Relaxed structures: amorphous Ge25In11Si5Se59

A learned potential made each cell by melting and quenching, and DFT then relaxed it at 0 K.

A cell of the glass, with its volume free (Ge24In10Se57Si5), relaxed in r2SCAN+rVV10:
96
Lattice="13.7696 0 0 0 13.7696 0 0 0 13.7696" pbc="T T T"
Se 5.955 12.593 0.127
Ge 4.413 0.568 0.415
Ge 0.068 8.602 0.403
In 11.941 11.496 0.353
Se 7.307 8.907 0.453
Ge 1.854 5.444 0.566
Ge 11.623 5.672 0.994
Ge 1.045 1.12 1.123
Se 5.083 2.741 1.101
Ge 9.638 8.868 1.181
Ge 11.194 1.927 1.346
Se 9.199 0.645 1.411
Se 2.679 13.24 1.638
Se 12.749 0.154 1.919
Se 0.051 6.618 1.98
Se 4.797 6.465 2.087
Se 0.061 10.469 2.141
Se 1.483 3.167 2.288
In 7.473 5.931 2.277
Se 10.125 10.832 2.496
Se 10.143 6.996 2.602
Se 11.508 3.743 2.825
Ge 6.241 2.439 3.127
Se 8.25 3.554 3.11
Se 4.49 9.933 3.299
Se 6.529 0.09 3.465
Ge 12.038 9.688 3.738
Si 5.145 7.811 3.89
Ge 3.247 5.04 4.081
Se 7.319 7.584 4.427
Ge 1.017 13.093 4.538
In 13.701 3.176 4.565
Se 2.981 0.972 4.783
Ge 12.12 7.103 4.833
Se 5.015 3.419 4.946
Se 9.981 0.807 5.023
Ge 4.927 13.48 5.147
Ge 4.142 11.146 5.332
Se 12.299 11.337 5.622
Se 4.002 6.94 5.699
Se 8.447 11.208 5.916
Se 1.913 11.279 6.026
Se 13.639 1.03 6.143
Se 1.926 4.136 6.176
Se 8.847 4.768 6.162
Se 0.425 7.727 6.217
Se 12.148 4.571 6.317
In 6.266 5.415 6.272
Se 10.363 8.178 6.307
Ge 10.358 12.642 6.352
In 10.344 2.656 6.782
Ge 2.088 1.787 7.217
Se 5.873 0.311 7.254
Se 5.203 10.222 7.33
Ge 6.919 11.972 7.541
In 12.437 8.956 7.764
In 0.326 5.578 7.987
Ge 9.815 6.241 7.954
Se 7.389 7.267 8.089
Se 5.407 4.226 8.551
In 11.219 13.113 8.849
Ge 3.304 11.599 8.961
Se 1.333 9.827 9.184
Se 10.61 1.901 9.3
Se 0.071 13.339 9.288
Se 0.467 3.181 9.372
Se 2.638 6.247 9.417
Ge 8.02 2.278 9.473
Si 6.805 5.59 9.629
Se 12.546 7.048 9.727
Se 7.929 11.952 9.657
Se 11.541 10.555 9.766
Ge 6.898 8.96 10.049
Se 4.037 0.52 10.159
Si 13.691 11.316 10.219
Se 8.698 4.562 10.288
Ge 1.868 4.414 10.777
In 1.054 7.717 10.947
Se 4.404 10.541 10.982
Se 9.05 8.243 11.077
In 5.977 12.852 11.284
Se 5.754 6.863 11.356
Se 7.638 1.407 11.857
Se 3.806 3.752 11.964
Ge 3.254 1.43 12.186
Se 10.337 12.532 12.209
Se 0.285 5.23 12.41
Se 0.475 11.337 12.434
Se 0.892 1.333 12.537
Si 7.719 7.266 12.62
Se 11.147 2.47 12.815
Si 9.562 0.772 12.915
Se 2.641 8.115 13.033
Ge 3.026 10.61 13.114
Se 11.352 8.844 13.314
Se 8.284 5.346 13.601

A cell of the glass, with its volume free (Ge25In12Se59Si5), relaxed in r2SCAN+rVV10:
101
Lattice="14.1228 0 0 0 14.1228 0 0 0 14.1228" pbc="T T T"
In 12.815 2.372 0.033
Se 0.292 10.761 0.012
Ge 2.558 1.748 0.613
Ge 1.958 12.668 0.643
Se 7.877 9.619 0.874
Se 4.051 5.619 1.206
Se 8.224 3.832 1.311
Se 0.604 7.032 1.312
Si 8.402 11.822 1.334
Se 6.356 12.841 1.264
Ge 9.069 1.555 1.374
Ge 10.537 5.688 1.354
Se 11.398 8.354 1.563
Se 0.795 3.212 1.774
In 1.884 9.354 1.758
Se 0.147 13.6 2.082
Se 11.38 1.555 2.155
Se 3.069 11.466 2.652
Ge 4.659 2.922 2.932
Se 9.869 11.515 3.127
In 1.95 5.633 3.242
Ge 11.892 3.825 3.286
Se 7.611 6.792 3.266
In 9.508 8.772 3.37
Si 6.295 13.687 3.41
Si 8.278 4.547 3.477
Se 8.207 0.849 3.584
Ge 1.114 1.708 3.849
Se 4.387 0.651 3.894
Se 3.191 7.921 4.019
Se 13.822 9.582 4.079
In 0.775 12.056 4.085
Se 2.951 3.633 4.608
Se 6.47 3.7 4.641
Se 9.992 4.029 4.824
Se 6.326 12.04 4.947
Se 13.202 2.706 5.105
Se 12.504 12.729 5.23
Se 0.043 6.262 5.265
In 8.798 12.595 5.349
Ge 1.291 8.35 5.461
In 6.435 6.162 5.726
Se 10.603 8.161 5.691
Se 2.434 11.666 6.22
In 12.102 10.336 6.297
Se 6.261 8.742 6.393
Se 9.5 0.541 6.793
In 12.576 0.645 6.936
Se 1.138 1.194 7.224
Ge 0.967 4.858 7.156
Se 9.655 11.045 7.406
Se 4.531 5.544 7.493
Se 8.336 5.532 7.5
In 8.582 8.197 7.542
Ge 1.899 9.513 7.699
Se 4.668 0.096 7.795
Ge 4.041 2.532 7.775
Ge 4.179 7.999 7.768
Ge 2.413 13.438 7.808
Se 11.195 2.903 8.211
Ge 12.888 4.662 8.472
Se 13.495 10.107 8.545
Se 5.621 11.128 8.475
Ge 10.019 13.15 8.556
Se 1.418 6.707 8.8
Se 11.628 6.745 8.83
Se 6.418 2.745 9.003
Se 12.234 13.409 9.208
Ge 6.465 5.369 9.258
Ge 13.585 7.889 9.508
Se 2.916 2.831 10.12
Se 8.268 8.685 10.124
Se 2.066 12.85 10.127
Se 4.433 7.905 10.231
Ge 6.05 9.564 10.168
Se 8.384 13.35 10.223
In 4.849 12.846 10.259
Ge 0.967 1.143 10.389
Ge 11.198 2.954 10.652
Se 13.321 4.035 10.797
Ge 5.136 2.433 11.004
Se 9.318 4.204 11.248
In 8.676 11.165 11.652
Se 13.827 8.12 11.848
Ge 10.871 6.058 11.939
Ge 1.48 9.896 12.104
Se 5.279 0.419 12.166
Se 11.246 1.101 12.201
Se 6.06 10.851 12.175
Se 2.057 5.374 12.353
Se 10.797 9.772 12.353
Se 5.705 4.082 12.564
Ge 8.761 0.818 12.973
Se 0.811 1.138 13.013
Ge 3.52 3.902 13.627
Se 8.916 6.676 13.618
Se 3.377 8.743 13.616
Se 9.724 12.726 13.826
Se 12.246 4.967 13.854
Si 2.455 6.731 14.077
Si 9.815 8.726 14.062

A cell of the glass, with its volume free (Ge25In10Se58Si5), relaxed in r2SCAN+rVV10:
98
Lattice="14.1217 0 0 0 14.1217 0 0 0 14.1217" pbc="T T T"
Se 4.284 2.985 0.004
In 11.266 3.083 0.071
Se 2.103 8.866 0.196
Se 11.198 0.405 0.28
Si 3.997 5.154 0.635
Se 8.873 4.204 0.693
In 10.553 9.969 0.833
Ge 4.853 13.526 0.83
Se 0.638 12.685 0.859
Se 1.674 5.462 0.97
Ge 0.704 3.072 1.225
Ge 8.87 0.021 1.348
Se 8.995 8.036 1.262
Se 12.688 4.272 2.027
Se 5.339 6.205 1.995
Se 3.903 11.342 2.036
In 12.609 13.347 2.152
Ge 1.942 12.58 2.789
Se 6.203 14.047 2.894
Se 11.455 11.163 3.059
Ge 13.593 9.486 3.332
Se 2.484 0.659 3.392
Se 9.311 1.921 3.817
Se 1.791 7.436 3.767
Ge 5.438 12.044 3.822
In 11.786 2.704 3.896
Se 8.601 5.653 3.931
Ge 5.579 4.583 3.989
Se 7.067 10.351 4.056
Se 3.108 3.824 4.306
Se 13.13 0.532 4.416
Se 1.018 11.173 4.531
Ge 3.074 9.454 4.633
Si 9.07 3.778 5.105
Ge 10.42 6.739 5.336
Se 5.664 6.811 5.372
Se 13.087 8.792 5.749
Ge 11.272 13.276 5.676
Si 0.788 7.494 5.77
In 3.169 0.275 5.851
Se 4.278 12.023 5.852
Se 11.193 4.239 5.971
Se 9.974 10.094 6.076
Si 7.872 10.842 6.192
Se 7.71 13.19 6.186
Ge 2.529 4.647 6.41
Se 7.529 3.223 6.645
Se 0.307 5.462 6.678
Ge 3.926 6.576 6.992
Se 2.466 8.572 7.086
Se 13.081 12.338 7.251
Se 1.12 1.16 7.428
In 7.093 5.681 7.351
Se 4.775 1.569 7.535
Se 10.673 1.012 7.589
Se 9.467 6.563 7.753
Se 6.907 9.968 8.032
Ge 2.819 2.81 8.067
Ge 8.746 13.792 8.192
In 9.4 9.12 8.554
Se 3.594 12.224 8.831
Ge 11.876 13.45 8.903
Se 5.091 6.13 8.999
Se 12.346 4.313 9.395
Se 11.914 8.899 9.428
Se 9.89 12.136 9.482
In 1.137 13.561 9.554
Se 7.55 1.08 9.697
In 5.111 14.054 9.953
Se 0.61 10.999 10.169
Ge 2.521 3.137 10.499
Ge 10.27 4.976 10.497
Si 2.777 11.011 10.585
Se 12.988 0.277 10.687
Se 3.883 9.024 10.769
In 0.069 4.22 11.139
Se 6.771 4.103 11.214
Se 2.904 0.87 11.271
Se 0.436 6.821 11.348
Se 6.638 12.177 11.345
Se 8.785 9.005 11.461
Ge 11.103 8.632 11.588
Se 10.188 2.663 11.694
Ge 8.643 13.696 11.712
Ge 4.478 3.904 11.882
Se 11.074 6.35 12.55
Se 3.24 11.979 12.643
Se 4.239 6.264 12.695
Ge 8.172 3.073 12.91
Ge 3.926 9.734 13.034
Se 13.778 2.599 13.144
Ge 1.859 6.874 13.112
Se 12.347 9.935 13.118
Ge 8.6 6.927 13.198
Se 7.248 0.976 13.539
Ge 6.446 11.791 13.765
Se 6.024 9.419 14.062
Se 8.848 11.978 14.107

A cell of the glass, with its volume free (Ge25In12Se60Si5), relaxed in r2SCAN+rVV10:
102
Lattice="14.2624 0 0 0 14.2624 0 0 0 14.2624" pbc="T T T"
Se 13.067 10.248 0.181
Ge 6.918 10.613 0.333
Se 8.884 11.762 0.525
Si 1.747 6.452 0.651
Se 9.583 1.897 0.763
Se 7.064 8.17 0.754
Se 13.575 1.517 0.936
Se 6.368 0.253 1.439
Se 9.901 5.669 1.503
Se 0.715 4.805 1.796
Ge 12.701 6.234 1.831
Se 2.051 8.424 1.758
In 3.929 13.327 1.883
Ge 11.52 1.28 2.013
Ge 13.872 8.637 1.977
Se 1.463 12.16 2.147
Si 9.378 3.586 2.316
Se 5.563 11.044 2.27
Se 3.383 2.058 2.417
Ge 7.644 12.703 2.641
Se 7.233 4.031 2.902
Se 10.496 9.432 2.855
Se 11.642 13.348 2.926
In 14.222 14.148 2.939
In 8.83 7.492 3.099
In 5.831 1.951 3.574
Se 4.298 6.204 3.627
Se 11.027 2.878 3.785
In 2.588 4.114 3.802
Se 13.738 9.935 3.998
Se 12.544 6.432 4.281
Si 11.907 8.616 4.411
In 9.405 0.148 4.709
Ge 4.006 13.299 4.713
Se 0.252 1.635 4.859
Se 7.086 8.468 4.889
Se 6.271 14.094 5.067
Se 9.45 5.563 5.163
Ge 2.473 7.339 5.32
Se 1.059 5.183 5.628
Se 3.941 10.967 5.571
Ge 5.187 5.367 5.688
Se 4.607 3.124 5.85
Ge 7.386 6.389 5.997
Se 0.264 12.486 6.008
Se 8.407 11.91 6.43
Si 1.048 0.327 6.531
Se 11.291 8.944 6.588
Se 3.289 0.207 6.724
Ge 2.046 11.17 6.959
Se 11.473 14.227 7.04
Se 12.256 3.774 7.197
Se 8.532 2.486 7.25
Se 1.01 9.026 7.296
In 10.574 6.49 7.367
Se 3.916 6.571 7.365
In 8.504 9.492 7.456
Ge 2.353 4.467 7.702
Ge 10.735 2.082 7.974
Ge 6.385 12.542 7.953
Se 7.972 6.958 8.222
Se 0.426 1.074 8.595
In 9.963 12.628 8.605
Ge 13.307 13.314 8.821
Se 6.165 10.191 8.898
Se 0.615 5.93 9.062
Se 2.387 11.697 9.265
In 7.271 1.678 9.435
Ge 12.87 4.679 9.36
Se 10.351 10.166 9.416
Ge 1.51 9.492 9.59
Se 6.017 4.253 9.738
Se 11.303 6.326 9.86
Se 7.856 13.342 9.908
Se 4.842 0.791 10.185
Ge 11.031 1.809 10.408
Se 3.235 8.183 10.571
Se 13.609 9.427 10.599
Ge 8.424 4.812 10.737
Se 11.657 13.835 10.79
Se 2.316 3.383 11.036
Ge 4.619 2.95 11.121
Ge 7.2 10.089 11.082
Se 12.87 3.12 11.158
Se 6.543 7.782 11.417
Se 8.935 2.329 11.478
In 2.153 5.96 11.485
Ge 9.589 10.679 11.794
Se 5.667 11.23 12.63
Se 10.071 8.366 12.689
Ge 0.252 9.366 12.772
Ge 5.672 0.189 12.926
Se 2.078 10.821 12.906
Si 8.08 7.391 13.034
Se 8.049 5.135 13.136
Se 0.186 6.907 13.16
Se 5.418 2.776 13.382
In 4.214 8.656 13.598
Se 3.249 14.098 13.635
Se 3.591 5.647 13.924
Ge 2.946 2.468 14.117
Ge 0.463 12.386 14.084

A cell of the glass, with its volume free (Ge25In10Se58Si5), relaxed in r2SCAN+rVV10:
98
Lattice="13.909 0 0 0 13.909 0 0 0 13.909" pbc="T T T"
Se 8.946 7.735 0.262
Se 6.784 13.642 0.342
Ge 10.167 5.52 0.366
Ge 4.257 12.03 0.644
Se 4.952 3.361 0.993
Se 2.313 10.015 1.081
Se 1.153 4.216 1.22
Se 12.562 9.081 1.191
Se 8.324 4.161 1.409
Ge 6.847 6.921 1.461
Se 6.003 9.402 1.63
Se 10.208 1.214 1.745
In 2.646 2.047 1.669
Se 9.235 11.13 2
Ge 12.86 3.123 2.135
Se 3.917 6.378 2.337
In 11.282 12.818 2.343
Se 0.262 0.85 2.45
Ge 3.888 8.797 2.42
In 10.105 8.55 2.571
Se 11.285 5.952 2.699
Ge 6.309 13.595 2.732
Ge 0.468 9.846 2.903
Se 4.122 12.829 3.022
Si 9.249 5.031 3.261
Se 6.796 1.85 3.516
Se 0.373 7.186 3.523
Si 9.056 1.546 3.658
In 1.871 4.972 3.778
Se 8.037 6.94 3.822
Ge 8.005 12.116 3.82
Se 13.18 11.973 3.929
Se 3.069 2.461 4.324
Ge 0.795 1.717 4.598
Se 13.404 3.7 4.628
Se 3.502 9.409 4.691
Se 9.721 3.406 4.845
Se 9.477 13.629 5.013
Se 7.075 10.285 5.096
Se 10.928 9.086 5.155
Ge 1.661 7.975 5.32
Ge 5.175 6.62 5.461
Se 6.413 4.335 5.872
Ge 12.503 10.905 6.064
Se 2.661 5.968 6.229
Se 5.571 13.678 6.276
Ge 8.972 9.738 6.414
Se 0.155 0.518 6.517
Se 0.379 9.282 6.764
Ge 2.319 13.051 6.914
In 5.913 2.122 7.23
Se 9.955 5.941 7.253
Se 6.274 7.531 7.471
Se 9.158 11.786 7.608
Ge 0.331 3.099 7.827
Se 11.657 2.792 8.057
Ge 7.188 5.321 8.051
Ge 9.417 8.071 8.18
Se 3.691 2.938 8.274
In 6.544 12.372 8.256
Se 4.928 10.348 8.387
Se 8.286 2.055 8.456
Se 13.646 5.814 8.719
Ge 2.769 0.804 8.764
Se 1.443 11.57 8.917
Ge 11.38 5.009 9.098
Se 11.436 9.155 9.084
Se 2.894 7.434 9.44
Se 12.249 13.132 9.568
Si 3.576 11.427 9.792
Se 0.879 1.797 9.974
In 10.136 11.746 10.088
Ge 4.498 5.584 10.173
Se 8.37 7.889 10.333
Se 4.251 13.551 10.344
In 11.915 1.699 10.452
Ge 7.975 1.263 10.628
Se 7.632 12.781 10.698
In 0.626 5.447 11.145
Si 10.461 8.496 11.056
Ge 0.377 12.581 11.065
Se 6.056 2.421 11.467
Se 2.881 4.092 11.543
Si 3.185 8.15 11.535
Se 13.7 10.165 11.488
Ge 10.513 4.908 11.615
Se 3.462 10.426 11.849
Se 9.796 1.651 12.031
Se 11.827 7.056 12.067
Se 12.673 3.713 12.159
Se 5.11 7.095 12.279
Se 10.05 10.367 12.403
Se 1.449 7.364 12.893
Ge 12.378 10.677 13.322
Se 3.084 0.452 13.5
Ge 5.278 1.476 13.506
In 3.342 5.517 13.729
Se 12.54 12.901 13.887

A cell of the glass, with its volume free (Ge25In12Se60Si5), relaxed in r2SCAN+rVV10:
102
Lattice="14.1201 0 0 0 14.1201 0 0 0 14.1201" pbc="T T T"
Se 9.971 4.712 0.063
Ge 7.351 7.375 0.212
Se 2.176 7.24 0.429
Ge 10.043 2.441 0.78
Se 0.833 13.927 0.782
Se 5.478 5.707 0.896
Se 8.699 10.212 0.934
Se 11.554 13.124 0.852
Si 4.347 7.712 0.978
Ge 8.006 12.459 0.977
Se 5.655 12.028 1.264
Se 4.522 1.291 1.433
Se 13.903 4.678 1.656
Se 7.97 2.051 1.869
Ge 2.169 2.425 1.942
Se 0.008 10.382 2.214
In 2.644 10.531 2.291
Ge 1.676 5.947 2.363
Se 11.426 2.618 2.833
Si 4.986 13.598 2.803
Ge 8.572 14.071 2.791
Se 4.248 8.638 3.048
Se 3.239 4.364 3.348
Se 11.551 6.692 3.56
Ge 10.966 0.31 3.678
Se 3.121 12.756 3.704
Ge 9.166 9.093 3.833
Se 13.33 13.824 4.097
Se 1.286 7.349 4.239
Se 7.305 10.558 4.188
Se 10.827 11.228 4.185
Se 6.641 0.129 4.312
In 10.085 4.676 4.328
Se 7.518 5.194 4.299
Ge 13.399 11.279 4.543
Ge 13.392 6.378 4.971
Se 13.631 3.993 5.388
Se 10.201 0.555 5.93
In 2.097 3.663 5.857
Se 5.452 7.631 5.943
Se 4.061 1.749 6.059
Si 7.413 6.513 6.165
Ge 10.488 12.316 6.34
Se 9.154 8.009 6.413
Ge 7.02 9.853 6.524
Se 1.566 12.981 6.708
Se 13.108 7.932 6.808
Se 4.897 11.73 6.81
Ge 13.416 14.065 6.815
Se 10.229 4.239 6.92
In 6.883 13.469 7.222
Se 3.306 5.286 7.472
Se 12.461 11.798 7.481
Se 7.61 1.834 7.638
Ge 12.348 2.908 7.595
Se 2.662 8.941 7.559
Ge 2.658 0.671 7.712
In 5.466 3.512 7.78
Se 8.758 11.67 7.778
In 11.248 6.443 7.969
Se 1.144 2.31 8.312
Se 7.177 5.555 8.268
Ge 1.019 7.277 8.494
Ge 1.108 10.639 8.506
In 5.054 7.416 8.628
Se 13.126 4.75 9.094
Ge 5.088 11.153 9.127
Se 10.574 0.607 9.238
Ge 2.491 4.444 9.791
Se 6.421 9.401 9.796
Ge 3.666 13.838 9.831
Ge 8.35 1.45 10.14
Se 5.996 13.21 10.056
Se 4.61 3.064 10.156
Se 2.929 11.517 10.181
Se 10.566 7.32 10.299
Se 0.542 8.97 10.37
Se 9.588 3.566 10.633
Se 13.711 13.287 10.713
Se 3.694 6.668 10.825
In 12.198 9.164 11.135
Ge 11.406 13.609 11.122
Se 10.5 11.336 11.212
Ge 12.028 5.109 11.346
Se 3.153 0.832 11.893
Se 7.625 6.441 11.945
Se 0.165 6.068 12.204
In 5.254 5.09 12.258
Si 8.456 4.347 12.442
In 0.527 0.772 12.491
Se 13.022 2.758 12.825
Se 6.756 2.999 12.993
Se 8.216 13.653 13.044
Ge 10.46 0.376 13.364
Si 0.42 4.325 13.579
Se 5.484 8.888 13.555
Se 12.311 8.713 13.681
Se 2.552 3.507 13.764
In 10.89 10.811 13.83
Se 2.643 10.871 13.762
Ge 0.134 11.542 14.056
In 3.322 13.406 14.096
